Relaxed point defects in HfTaN2 (Pbcm)

Each is one defect in a periodic cell, named by the atoms that it adds and removes. Nearby atoms may have rearranged, and its site needn't be the most stable one. Unless it was free, the lattice is the bulk crystal's, which may come from another functional.

Se in place of one N atom (Hf16N31SeTa16), relaxed in PBEsol:
64
Lattice="-6.0701 5.2444 -5.4718 -6.0701 5.2444 5.4718 6.0701 5.2444 5.4718" pbc="T T T"
Hf -5.318 5.684 -4.11
N -6.871 6.552 -2.735
N -3.794 6.582 -2.709
Ta -2.266 2.183 -1.362
Ta -8.351 7.414 -1.359
Hf -5.3 7.419 -1.361
Ta -2.28 7.422 -1.353
Ta -3.767 4.821 -1.347
N -0.806 1.313 0.001
N -2.314 3.933 0.004
N -6.871 6.558 0.001
N -3.752 6.558 0.001
N -0.802 6.558 0.001
N -8.373 9.182 0.004
N -5.264 9.187 -0.002
N -2.314 9.182 -0.001
Hf -0.769 3.052 1.35
Ta -3.767 8.294 1.35
Hf -5.3 5.696 1.364
Ta -2.279 5.694 1.356
Hf 0.776 5.681 1.354
Hf -6.83 8.307 1.361
Hf -0.762 8.303 1.355
Ta -2.266 10.932 1.365
Ta -8.483 10.846 1.512
Hf -5.177 10.87 1.485
N -2.348 3.917 2.714
N 0.845 3.909 2.708
N -3.794 6.534 2.712
N 2.353 6.54 2.714
N -6.871 6.563 2.738
N -0.805 6.553 2.683
N -2.313 9.228 2.71
N 0.812 9.211 2.721
N -8.383 9.132 2.765
N -5.258 9.149 2.754
N -6.875 11.807 2.792
N -3.717 11.82 2.761
Hf -0.757 4.682 3.952
Ta -2.413 7.514 3.963
Hf 0.894 7.49 3.99
Ta -3.78 4.807 4.122
Ta 2.297 4.804 4.115
Hf -5.318 7.431 4.113
Hf -6.832 10.057 4.12
Ta -3.784 10.061 4.124
Hf -0.76 10.053 4.113
Hf -5.294 12.679 4.12
N -3.75 6.558 5.473
Se -0.821 6.558 5.473
N 2.322 6.558 5.473
N -5.261 9.178 5.474
N -2.303 9.178 5.471
N 0.806 9.173 5.477
N -3.746 11.802 5.473
N -5.262 14.427 5.472
Ta -3.78 8.309 6.824
Ta 2.297 8.312 6.831
Ta -2.281 10.946 6.834
Ta -3.784 13.543 6.823
Hf -0.757 8.434 6.995
N -2.348 9.199 8.233
N 0.845 9.206 8.239
Hf -0.769 10.063 9.597
